Relaxed structures from a DFT study of an N vacancy near the interface of Si3N4 on Si(111)

They can include metastable forms and reference structures, such as a clean host or a free molecule. Learned potentials proposed many of the starting structures, and made any amorphous part.

A periodic cell (H25N82Si172, charge -1), relaxed in r2SCAN:
279
Lattice="11.5491 0 0 0 13.3358 0 -0.9832 0.6514 26.3475" pbc="T T T"
Si 1.581 3.39 0.483
Si 7.411 6.515 0.452
Si 11.11 6.665 0.475
Si 3.682 6.945 0.568
Si 1.762 10.106 0.635
Si 3.463 0.172 0.747
Si 11.21 0.299 0.713
Si 5.245 3.588 0.689
Si 5.676 10.211 0.693
Si 9.318 10.249 0.872
Si 9.321 3.369 0.988
Si 7.467 0.186 1.138
Si 1.654 5.707 1.155
Si 11.283 8.987 1.177
Si 7.471 8.865 1.358
Si 1.554 12.351 1.446
Si 5.449 5.74 1.549
Si 3.682 9.106 1.478
Si 5.446 12.404 1.533
Si 3.456 2.369 1.559
Si 7.232 2.474 1.596
Si 9.301 5.647 1.595
Si 11.303 2.397 1.703
Si 9.414 12.416 1.781
Si 1.664 5.695 3.649
Si 11.303 9.009 3.671
Si 3.635 9.049 3.825
Si 7.446 8.982 3.769
Si 1.615 12.383 3.828
Si 3.539 2.385 3.904
Si 7.37 2.418 3.935
Si 5.508 5.736 3.903
Si 9.335 5.707 3.929
Si 5.471 12.408 3.874
Si 11.295 2.38 4.013
Si 9.417 12.386 4.062
Si 1.672 7.911 4.517
Si 3.551 4.616 4.628
Si 11.309 4.63 4.64
Si 9.393 7.949 4.61
Si 7.411 11.246 4.587
Si 3.558 11.271 4.602
Si 1.655 1.242 4.729
Si 5.47 1.284 4.701
Si 9.318 1.301 4.734
Si 7.411 4.617 4.724
Si 5.526 7.951 4.673
Si 11.32 11.196 4.663
Si 1.687 7.907 6.914
Si 3.585 11.276 6.945
Si -0.258 4.608 7.009
Si 3.581 4.598 7.015
Si 9.373 7.939 6.974
Si 5.518 7.951 7.024
Si -0.237 11.269 7.003
Si 7.408 11.276 6.962
Si 1.671 1.267 7.077
Si 5.505 1.287 7.052
Si 9.332 1.282 7.084
Si 7.439 4.612 7.062
Si 1.684 10.141 7.705
Si 9.35 10.175 7.701
Si 1.648 3.507 7.844
Si -0.24 6.826 7.752
Si 3.598 6.809 7.792
Si 7.436 6.838 7.794
Si 5.494 10.184 7.79
Si -0.27 13.509 7.833
Si 3.603 13.468 7.795
Si 5.524 3.509 7.861
Si 9.358 3.495 7.864
Si 7.401 13.487 7.859
Si 1.69 10.176 10.028
Si 9.356 10.181 10.024
Si -0.231 6.816 10.101
Si 7.421 6.827 10.141
Si 3.631 13.462 10.128
Si 1.646 3.516 10.222
Si 5.57 3.508 10.248
Si 9.35 3.475 10.242
Si 3.628 6.782 10.163
Si 5.498 10.187 10.154
Si -0.257 13.55 10.205
Si 7.402 13.484 10.255
Si -0.25 9.076 10.71
Si 3.611 2.357 10.832
Si 3.559 9.022 10.827
Si 7.452 9.066 10.827
Si 9.36 5.736 10.875
Si 1.691 12.392 10.867
Si 9.373 12.366 10.885
Si 1.684 5.753 11.008
Si -0.277 2.439 11.122
Si 5.551 5.723 11.109
Si 5.475 12.36 11.109
Si 7.449 2.347 11.169
Si -0.265 9.087 12.999
Si 3.615 2.353 13.127
Si 3.484 9.049 13.139
Si 7.415 9.085 13.143
Si 9.365 5.809 13.195
Si 9.388 12.348 13.21
Si 1.674 12.455 13.201
Si 1.781 5.808 13.399
Si 5.409 12.32 13.549
Si -0.287 2.573 13.559
Si 5.603 5.737 13.557
Si 7.482 2.309 13.652
Si 9.379 8.053 13.874
Si -0.191 11.258 13.891
Si 1.674 1.365 14.026
Si 5.449 8.099 13.982
Si 7.457 11.246 14.021
Si 3.649 4.482 14.086
Si 1.539 8.067 14.074
Si -0.246 5.041 14.213
Si 3.392 11.13 14.159
Si 9.552 1.066 14.307
Si 5.329 1.214 14.336
Si 7.647 4.663 14.351
H 7.644 11.038 15.49
N 9.694 8.232 15.59
N 5.421 8.739 15.589
N 0.163 11.231 15.628
N 1.968 1.442 15.733
N 3.531 3.879 15.687
H 7.102 2.171 15.8
N -0.536 5.878 15.825
N 1.049 8.438 15.794
N 3.011 10.467 15.798
N 9.878 13.593 15.867
N 8.105 4.819 16.045
H 9.374 9.118 15.971
N 4.792 1.23 16.063
H 6.191 8.423 16.177
Si 3.353 2.239 16.307
Si -0.411 7.624 16.32
Si 1.345 10.114 16.325
H 1.547 0.771 16.383
Si 4.332 9.602 16.599
H -0.28 3.188 16.694
Si 9.732 5.018 16.657
Si -0.556 12.402 16.674
N 7.155 2.273 16.813
N 10.297 3.402 16.885
Si 8.802 13.379 17.213
Si 7.103 3.961 17.273
Si 4.015 4.4 17.282
N 7.082 13.032 17.252
Si 5.96 1.157 17.376
N 5.624 4.641 17.495
H 3.242 7.658 17.476
H 8.217 7.882 17.544
N 5.25 10.612 17.629
H 3.493 12.5 17.609
H 1.95 5.332 17.699
N 9.704 11.927 17.691
N 0.678 13.059 17.746
N 3.702 8.522 17.751
N 3.266 2.866 17.882
N 2.887 5.5 18.049
N 10.864 8.155 18.045
N 1.004 10.402 18.019
Si 6.65 11.524 18.022
H 0.321 0.552 18.218
N 9.592 5.819 18.174
Si 9.663 2.742 18.325
N 9.417 1.065 18.448
Si 9.296 7.445 18.421
N 7.886 10.389 18.541
N 3.219 12.168 18.529
N 8.175 3.632 18.652
Si 1.556 11.921 18.74
H 10.076 5.378 18.949
N 5.134 1.432 19.006
Si 0.128 9.319 19.051
Si 4.485 11.174 19.14
H 0.179 3.529 19.227
Si 9.29 11.222 19.17
Si 4.479 8.386 19.259
Si 3.763 2.554 19.447
N 6.172 8.157 19.364
N 5.907 12.093 19.449
H 7.358 1.064 19.538
N -0.593 2.932 19.492
Si 7.388 9.29 19.701
Si 3.083 5.559 19.763
H 1.686 1.589 19.901
Si 8.716 0.684 19.957
N 8.499 7.788 20.009
N 10.38 10.133 20.026
N 3.769 7.099 20.062
Si 7.792 4.216 20.181
N 4.179 9.835 20.208
Si 5.57 13.582 20.167
N 4.073 4.143 20.262
N 6.599 5.448 20.282
N 1.276 8.964 20.304
N 8.653 12.348 20.351
N 2.43 1.986 20.47
Si 6.835 7.046 20.477
N 1.476 11.921 20.475
N 1.606 6.113 20.656
Si 2.311 7.684 20.82
H 9.09 7.88 20.846
N 9.282 4.571 20.941
Si 10.362 3.2 21.063
N 9.159 1.846 21.164
N 6.775 3.274 21.229
Si 5.501 4.436 21.215
N 7.285 9.982 21.234
N 4.381 12.909 21.27
Si 1.385 10.404 21.401
N 6.534 0.701 21.547
Si 2.763 12.48 21.628
Si 10.228 10.004 21.825
Si 7.854 11.567 21.774
N 0.39 3.991 21.86
Si 7.588 1.984 21.959
Si 0.707 5.675 22.042
Si 3.872 9.695 21.974
N 6.532 7.393 22.148
Si 2.042 1.973 22.182
N 2.957 8.255 22.291
N 2.766 10.91 22.329
Si 9.403 5.087 22.535
N 0.203 10.072 22.537
N 10.679 6.235 22.576
Si 6.696 9.012 22.574
Si 5.512 13.141 22.565
N 9.44 8.658 22.725
N 9.24 11.182 22.658
N 2.408 13.684 22.735
N 5.163 5.016 22.848
N 5.175 9.663 23.005
N 6.632 11.97 23.043
N 0.551 1.889 23.163
N 3.292 2.702 23.222
N 8.012 5.501 23.331
N 9.907 3.597 23.36
Si 6.425 6.137 23.375
N 1.652 6.199 23.422
Si 0.049 3.488 23.474
N 7.776 1.907 23.655
Si 10.419 7.544 23.705
Si 2.185 7.873 23.805
Si 8.967 9.93 23.853
Si 3.279 1.081 23.995
Si 4.326 3.893 23.959
N 4.943 13.919 23.994
N 7.326 9.583 24.128
Si 6 10.71 24.076
Si 0.369 9.399 24.192
H 1.206 5.855 24.273
Si 6.315 1.561 24.546
Si 9.084 2.661 24.566
N 5.565 3.032 24.826
Si 0.563 1.694 24.874
Si 8.294 5.689 25.015
N 10.263 10.035 24.951
N 0.61 3.501 25.134
H 6.26 3.707 25.141
H 4.031 7.125 25.061
H 2.13 10.686 25.076
H 10.396 11.027 25.137
N 6.67 6.448 25.152
N 9.609 6.848 25.174
N 3.19 7.674 25.223
H 4.9 12.275 25.203
N 10.331 1.471 25.336
H 3.067 5.373 25.333
N 1.148 10.547 25.297
N 2.143 1.001 25.357
N 3.786 4.665 25.383
N 5.069 11.283 25.371
N 8.508 4.015 25.586
H 7.613 13.352 25.568
H 8.176 11.326 25.791
N 7.039 0.802 25.851

A periodic cell (H25N82Si172, charge -1), relaxed in r2SCAN:
279
Lattice="11.5491 0 0 0 13.3358 0 -0.9832 0.6514 26.3475" pbc="T T T"
Si 7.467 6.532 0.442
Si 11.2 6.693 0.508
Si 9.384 10.245 0.473
Si 3.528 6.884 0.609
Si 1.765 10.272 0.611
Si 11.235 0.331 0.721
Si 1.624 3.364 0.683
Si 5.285 3.588 0.722
Si 5.689 10.161 0.676
Si 3.545 0.188 0.811
Si 9.348 3.406 1.021
Si 7.551 0.178 1.13
Si 1.622 5.655 1.329
Si 7.578 8.875 1.27
Si 11.325 9.022 1.306
Si 3.66 9.112 1.366
Si 5.454 5.771 1.474
Si 1.595 12.442 1.536
Si 5.522 12.377 1.52
Si 7.269 2.464 1.605
Si 9.339 5.68 1.6
Si 3.529 2.368 1.659
Si 9.484 12.326 1.68
Si 11.296 2.397 1.785
Si 7.505 8.977 3.696
Si 11.393 8.992 3.738
Si 1.674 5.675 3.76
Si 3.631 9.052 3.757
Si 7.406 2.406 3.943
Si 9.377 5.717 3.934
Si 5.522 5.753 3.852
Si 1.654 12.398 3.893
Si 5.526 12.391 3.866
Si 3.599 2.372 3.98
Si 9.464 12.337 3.982
Si 11.299 2.355 4.076
Si 1.73 7.894 4.585
Si 5.556 7.973 4.603
Si 9.43 7.956 4.604
Si 7.462 11.221 4.565
Si 3.602 11.261 4.594
Si 9.333 1.242 4.734
Si 5.523 1.258 4.732
Si 3.598 4.613 4.658
Si 7.429 4.625 4.693
Si 11.311 4.606 4.693
Si 11.357 11.19 4.685
Si 1.686 1.254 4.776
Si 3.61 11.261 6.944
Si -0.255 4.594 7.046
Si 3.608 4.594 7.039
Si 7.448 4.609 7.042
Si 1.722 7.9 6.961
Si 9.392 7.934 6.971
Si 5.53 7.954 6.978
Si -0.222 11.258 7.025
Si 7.433 11.259 6.95
Si 9.34 1.248 7.088
Si 1.689 1.259 7.114
Si 5.534 1.266 7.076
Si 1.706 10.139 7.726
Si 9.363 10.161 7.715
Si -0.226 6.82 7.761
Si 3.633 6.805 7.809
Si 7.442 6.837 7.774
Si 5.516 10.172 7.785
Si 3.624 13.452 7.809
Si 1.665 3.502 7.862
Si 5.546 3.496 7.869
Si 9.354 3.472 7.859
Si -0.256 13.496 7.852
Si 7.417 13.458 7.879
Si 1.696 10.171 10.05
Si 9.351 10.161 10.039
Si -0.233 6.806 10.107
Si 7.412 6.819 10.129
Si 3.636 13.447 10.144
Si 1.648 3.506 10.235
Si 9.339 3.457 10.238
Si 3.636 6.776 10.175
Si 5.501 10.175 10.155
Si -0.255 13.533 10.221
Si 5.572 3.495 10.255
Si 7.402 13.462 10.271
Si -0.249 9.065 10.719
Si 3.612 2.346 10.844
Si 3.564 9.014 10.847
Si 7.441 9.049 10.846
Si 9.35 5.723 10.861
Si 9.373 12.346 10.893
Si 1.696 12.383 10.894
Si 1.684 5.746 11.01
Si -0.283 2.427 11.119
Si 5.548 5.711 11.111
Si 5.475 12.342 11.127
Si 7.442 2.328 11.176
Si -0.285 9.07 13.006
Si 3.59 2.342 13.141
Si 9.334 5.791 13.182
Si 3.471 9.034 13.162
Si 7.379 9.066 13.168
Si 9.375 12.328 13.212
Si 1.67 12.441 13.232
Si 1.756 5.795 13.401
Si -0.315 2.556 13.552
Si 5.567 5.723 13.552
Si 5.396 12.303 13.572
Si 7.451 2.292 13.655
Si 9.35 8.035 13.871
Si -0.206 11.241 13.894
Si 1.648 1.359 14.041
Si 5.418 8.073 14.028
Si 7.446 11.23 14.036
Si 3.614 4.471 14.104
Si 1.518 8.05 14.082
Si -0.275 5.021 14.199
Si 3.385 11.106 14.193
Si 9.516 1.051 14.3
Si 7.599 4.655 14.328
Si 5.287 1.198 14.356
H 7.637 11.017 15.505
N 9.661 8.216 15.591
N 0.14 11.208 15.637
N 3.48 3.887 15.715
N 5.356 8.644 15.667
N 1.92 1.465 15.755
H 7.013 2.168 15.789
N -0.577 5.866 15.814
N 1.025 8.419 15.81
N 2.999 10.437 15.839
N 9.825 13.546 15.856
N 8.019 4.852 16.027
H 9.343 9.107 15.963
N 4.735 1.219 16.089
Si 3.308 2.249 16.34
Si -0.445 7.609 16.311
H 6.077 8.248 16.268
Si 1.322 10.094 16.331
H 1.517 0.768 16.384
H -0.416 3.152 16.611
Si 9.657 5.014 16.606
N 10.145 3.359 16.719
Si 4.293 9.549 16.668
Si -0.596 12.384 16.666
N 7.083 2.28 16.8
Si 8.738 13.306 17.188
Si 7.03 3.979 17.25
Si 3.971 4.42 17.3
N 7.013 12.992 17.258
Si 5.913 1.15 17.39
N 5.573 4.681 17.502
H 8.157 7.867 17.539
H 3.567 12.395 17.503
H 3.206 7.628 17.588
N 5.219 10.544 17.72
N 9.674 11.886 17.691
N 0.637 13.068 17.723
H 1.955 5.484 17.766
N 3.239 2.885 17.923
N 3.638 8.511 17.852
N 10.812 8.164 18.042
N 0.989 10.415 18.032
N 2.911 5.557 18.094
N 9.558 5.802 18.14
Si 6.608 11.492 18.063
H 0.336 0.596 18.171
Si 9.523 2.7 18.177
N 9.29 1.03 18.398
Si 9.251 7.424 18.395
N 3.249 12.181 18.443
N 8.097 3.63 18.614
N 7.859 10.363 18.562
Si 1.591 11.968 18.654
H 9.985 5.33 18.93
N 5.117 1.427 19.044
H 0.034 3.551 18.976
Si 0.06 9.339 19.035
N -0.683 2.89 19.243
Si 4.445 11.185 19.194
Si 9.258 11.208 19.184
N 6.104 8.162 19.436
Si 4.409 8.409 19.367
H 7.28 1 19.545
Si 3.762 2.556 19.482
N 5.883 12.073 19.503
Si 7.357 9.266 19.72
Si 3.095 5.587 19.807
Si 8.665 0.657 19.938
H 1.606 1.938 19.97
N 8.474 7.77 19.995
N 10.371 10.163 20.066
Si 7.747 4.187 20.163
N 3.704 7.155 20.238
Si 5.618 13.595 20.208
N 4.063 4.166 20.297
N 6.571 5.431 20.281
N 1.184 8.981 20.323
N 4.048 9.87 20.32
N 8.61 12.326 20.349
N 1.633 11.989 20.396
N 2.459 1.937 20.528
Si 6.817 7.02 20.495
N 1.552 6.091 20.584
Si 10.36 3.157 20.843
H 9.116 7.819 20.792
N 9.236 4.494 20.919
Si 2.166 7.662 20.901
N 9.168 1.818 21.107
N 6.747 3.236 21.217
Si 1.369 10.505 21.203
Si 5.501 4.427 21.256
N 7.248 9.943 21.256
N 4.4 12.938 21.324
N 6.593 0.674 21.608
N 0.21 3.796 21.57
Si 2.783 12.586 21.647
Si 0.606 5.409 21.806
Si 7.788 11.548 21.775
Si 10.285 10.148 21.91
Si 7.64 2.001 21.977
Si 3.74 9.628 22.085
N 6.564 7.362 22.161
Si 2.103 2.02 22.255
N 10.708 6.299 22.339
N 2.606 8.275 22.442
N 0.252 10.616 22.444
Si 9.498 5.052 22.497
N 2.657 10.946 22.465
Si 6.601 8.981 22.563
Si 5.535 13.155 22.63
N 9.165 11.187 22.67
N 2.404 13.691 22.825
N 5.228 5.025 22.887
N 9.846 8.823 23.004
N 6.56 11.89 23.038
N 5.073 9.564 23.058
N 3.445 2.673 23.228
N 0.729 2.117 23.295
N 1.397 5.081 23.293
N 8.122 5.522 23.312
Si 6.529 6.116 23.41
N 10.115 3.806 23.542
Si 0.314 3.763 23.594
Si -0.82 7.461 23.641
N 7.893 2.009 23.659
Si 1.329 10.533 23.8
Si 1.605 8.257 23.937
Si 8.907 9.995 23.927
Si 4.404 3.896 23.998
H 1.674 5.696 24.041
N 5.021 0.606 24.056
Si 3.348 1.105 24.063
N 7.283 9.506 24.068
Si 5.964 10.658 24.114
Si 6.427 1.623 24.563
Si 9.241 2.764 24.592
H 3.538 7.45 24.819
N 5.663 3.076 24.863
Si 0.639 1.831 24.981
Si 8.48 5.725 24.984
N 9.873 6.862 25.125
H 1.113 12.421 25.133
H 6.356 3.758 25.173
N 6.837 6.473 25.157
N 2.584 7.502 25.171
N 0.997 11.411 25.213
H 4.854 12.223 25.204
H 10.295 11.139 25.323
N 4.886 11.207 25.304
N 2.213 1.019 25.422
N 10.402 1.509 25.354
N 0.677 3.508 25.388
N 3.839 4.666 25.409
H 3.102 5.357 25.38
N 9.468 10.556 25.398
N 8.579 4.074 25.631
H 7.633 13.338 25.559
N 7.15 0.85 25.849
H 7.363 11.541 25.844

A periodic cell (H25N82Si172, charge -1), relaxed in r2SCAN:
279
Lattice="11.5491 0 0 0 13.3358 0 -0.9832 0.6514 26.3475" pbc="T T T"
Si 7.374 6.454 0.434
Si 11.031 6.663 0.456
Si 3.516 6.842 0.62
Si 1.589 10.232 0.618
Si 5.644 10.161 0.646
Si 11.204 0.275 0.714
Si 1.535 3.308 0.678
Si 5.196 3.54 0.708
Si 3.497 0.151 0.787
Si 9.264 3.337 1.037
Si 9.162 10.173 1.023
Si 7.482 0.151 1.125
Si 1.527 5.64 1.241
Si 11.188 8.967 1.254
Si 3.557 9.097 1.318
Si 7.35 8.767 1.449
Si 5.394 5.708 1.511
Si 1.544 12.406 1.526
Si 5.458 12.355 1.523
Si 7.178 2.426 1.61
Si 9.245 5.619 1.615
Si 3.443 2.332 1.669
Si 11.212 2.338 1.792
Si 9.409 12.379 1.807
Si 1.593 5.667 3.699
Si 3.554 9.036 3.724
Si 11.24 8.999 3.708
Si 7.355 8.937 3.826
Si 7.327 2.39 3.95
Si 5.453 5.718 3.882
Si 9.29 5.687 3.944
Si 1.592 12.382 3.885
Si 5.457 12.379 3.87
Si 3.531 2.352 3.986
Si 11.237 2.339 4.084
Si 9.378 12.372 4.087
Si 1.623 7.896 4.517
Si 3.51 4.599 4.646
Si 9.325 7.923 4.629
Si 3.536 11.241 4.585
Si 7.377 11.216 4.607
Si 5.454 1.244 4.746
Si 7.357 4.598 4.721
Si 11.249 4.597 4.679
Si 5.42 7.928 4.665
Si 11.284 11.193 4.687
Si 1.623 1.233 4.781
Si 9.262 1.274 4.785
Si 1.648 7.902 6.918
Si 3.564 11.253 6.936
Si 3.548 4.585 7.03
Si 11.249 4.588 7.038
Si 5.45 7.936 7.02
Si 9.333 7.923 6.989
Si 11.281 11.25 7.026
Si 7.378 11.258 6.981
Si 1.642 1.248 7.117
Si 5.485 1.258 7.086
Si 9.289 1.259 7.125
Si 7.398 4.596 7.062
Si 1.663 10.132 7.711
Si 9.318 10.157 7.717
Si -0.276 6.812 7.759
Si 3.55 6.793 7.807
Si 7.382 6.827 7.783
Si 5.462 10.165 7.798
Si 3.578 13.443 7.809
Si 1.617 3.493 7.861
Si 5.491 3.491 7.872
Si 9.314 3.48 7.882
Si 7.37 13.46 7.902
Si 11.246 13.49 7.856
Si 1.68 10.172 10.032
Si 9.334 10.166 10.036
Si -0.256 6.807 10.105
Si 7.383 6.818 10.133
Si 3.614 13.447 10.142
Si 1.626 3.506 10.232
Si 3.596 6.773 10.171
Si 5.477 10.177 10.161
Si -0.28 13.533 10.223
Si 5.546 3.495 10.257
Si 9.321 3.466 10.255
Si 7.381 13.468 10.289
Si -0.26 9.071 10.7
Si 3.59 2.346 10.845
Si 3.543 9.012 10.834
Si 7.427 9.053 10.834
Si 9.327 5.731 10.868
Si 9.354 12.347 10.902
Si 1.674 12.383 10.881
Si 1.658 5.742 11.013
Si -0.297 2.428 11.122
Si 5.519 5.711 11.109
Si 5.455 12.346 11.129
Si 7.425 2.338 11.187
Si -0.259 9.084 12.982
Si 3.604 2.348 13.142
Si 3.485 9.045 13.144
Si 7.401 9.078 13.15
Si 9.338 5.812 13.185
Si 9.383 12.338 13.223
Si 1.674 12.451 13.215
Si 1.766 5.805 13.395
Si -0.294 2.577 13.549
Si 5.573 5.729 13.554
Si 5.405 12.317 13.566
Si 7.469 2.311 13.666
Si 9.383 8.063 13.847
Si -0.19 11.249 13.892
Si 1.664 1.364 14.038
Si 5.44 8.083 13.996
Si 7.451 11.238 14.029
Si 3.621 4.477 14.105
Si 1.542 8.064 14.067
Si -0.266 5.044 14.191
Si 3.399 11.123 14.166
Si 9.548 1.073 14.292
Si 7.614 4.677 14.349
Si 5.315 1.211 14.354
N 9.739 8.275 15.538
H 7.632 11.014 15.496
N 5.402 8.678 15.619
N 0.184 11.226 15.625
N 1.954 1.447 15.746
N 3.488 3.888 15.711
H 7.055 2.223 15.8
N -0.555 5.885 15.789
N 1.07 8.431 15.783
N 3.032 10.457 15.802
N 9.89 13.591 15.84
N 8.043 4.879 16.042
H 9.363 9.119 15.957
N 4.774 1.234 16.08
H 6.138 8.305 16.217
Si 3.336 2.244 16.333
Si -0.407 7.632 16.306
Si 1.367 10.105 16.317
H 1.547 0.762 16.387
H -0.389 3.163 16.609
Si 9.694 5.037 16.612
Si 4.341 9.583 16.62
N 10.174 3.378 16.721
Si -0.54 12.408 16.656
N 7.114 2.322 16.812
N 7.076 13.036 17.223
Si 8.799 13.355 17.173
Si 7.051 4.014 17.278
Si 3.973 4.418 17.306
Si 5.959 1.17 17.383
H 8.315 7.815 17.373
N 5.575 4.694 17.499
H 3.219 7.674 17.519
H 3.557 12.471 17.548
N 5.27 10.603 17.63
N 9.714 11.928 17.653
N 0.687 13.058 17.741
H 1.919 5.409 17.771
N 3.691 8.533 17.792
N 3.259 2.868 17.914
N -0.666 8.145 18.018
N 1.054 10.401 18.013
Si 6.67 11.519 18.009
N 2.87 5.517 18.105
N 9.631 5.799 18.142
H 0.362 0.571 18.2
Si 9.564 2.746 18.196
N 9.362 1.069 18.393
Si 9.281 7.423 18.405
N 7.909 10.389 18.505
N 3.27 12.185 18.479
N 8.128 3.662 18.643
Si 1.613 11.938 18.702
H 10.129 5.352 18.902
N 5.157 1.441 19.032
H 0.098 3.587 18.994
Si 0.15 9.309 19.014
Si 4.519 11.191 19.129
Si 9.312 11.218 19.128
N -0.648 2.964 19.273
Si 4.476 8.391 19.297
N 6.143 8.178 19.395
N 5.939 12.102 19.442
H 7.348 1.013 19.526
Si 3.789 2.552 19.473
Si 7.457 9.234 19.647
Si 3.101 5.571 19.813
Si 8.731 0.68 19.93
N 8.482 7.768 19.881
H 1.654 1.786 19.957
N 10.44 10.17 19.957
N 3.751 7.131 20.145
Si 7.79 4.236 20.195
N 4.188 9.863 20.227
Si 5.657 13.597 20.184
N 4.087 4.154 20.285
N 6.594 5.457 20.286
N 1.301 8.968 20.308
N 8.709 12.345 20.335
Si 6.941 7.051 20.422
N 1.613 11.947 20.445
N 2.484 1.951 20.523
N 1.615 6.111 20.711
Si 10.385 3.217 20.865
Si 2.286 7.679 20.885
N 9.272 4.552 20.98
N 9.207 1.86 21.104
N 6.788 3.272 21.242
Si 5.522 4.445 21.23
N 7.384 9.98 21.19
Si 1.487 10.443 21.303
N 4.474 12.92 21.313
H 9.309 7.911 21.419
N 6.628 0.704 21.573
Si 2.859 12.497 21.646
N 0.197 3.877 21.656
Si 10.268 9.982 21.718
Si 7.951 11.535 21.757
Si 0.634 5.482 21.944
Si 7.668 2.013 21.963
Si 3.996 9.713 21.977
N 6.672 7.387 22.139
Si 2.151 1.947 22.242
N 9.562 8.476 22.236
N 2.837 10.892 22.347
N 2.942 8.279 22.387
N 0.264 10.237 22.425
Si 9.524 5.024 22.594
N -0.789 6.281 22.645
Si 6.898 9.002 22.552
N 9.369 11.137 22.616
Si 5.625 13.137 22.596
N 2.457 13.639 22.8
N 5.195 5.034 22.864
N 5.316 9.606 23.007
N 6.745 11.947 23.045
N 3.468 2.62 23.224
N 0.753 2.07 23.266
N 8.072 5.447 23.332
Si 6.497 6.13 23.345
N 1.446 5.053 23.402
Si 0.316 3.713 23.559
N 10.112 3.741 23.601
Si 10.137 7.611 23.62
N 7.91 1.944 23.656
Si 2.281 8.422 23.928
Si 3.386 1.038 24.041
Si 4.407 3.865 23.967
N 5.064 13.891 24.042
N 7.558 9.61 24.093
Si 0.453 9.915 24.082
Si 9.164 10.32 24.14
Si 6.15 10.668 24.078
H 1.502 5.676 24.193
Si 6.438 1.594 24.545
N 10.515 9.153 24.464
Si 9.225 2.693 24.606
N 5.694 3.069 24.815
Si 0.652 1.756 24.947
H 3.447 6.671 24.939
H 1.341 11.914 24.942
Si 8.309 5.61 25.015
H 6.405 3.733 25.118
N 6.69 6.399 25.146
N 9.566 6.828 25.141
H 9.423 11.38 25.107
N 2.839 7.465 25.179
N 0.744 11.14 25.223
H 5.041 12.225 25.194
H 2.673 4.471 25.34
N 5.157 11.22 25.349
N 2.228 0.943 25.397
N 10.393 1.454 25.361
N 0.698 3.425 25.4
N 3.689 4.559 25.385
H 7.721 13.385 25.587
N 8.49 3.98 25.652
N 7.136 0.829 25.867
H 7.748 11.208 26.014
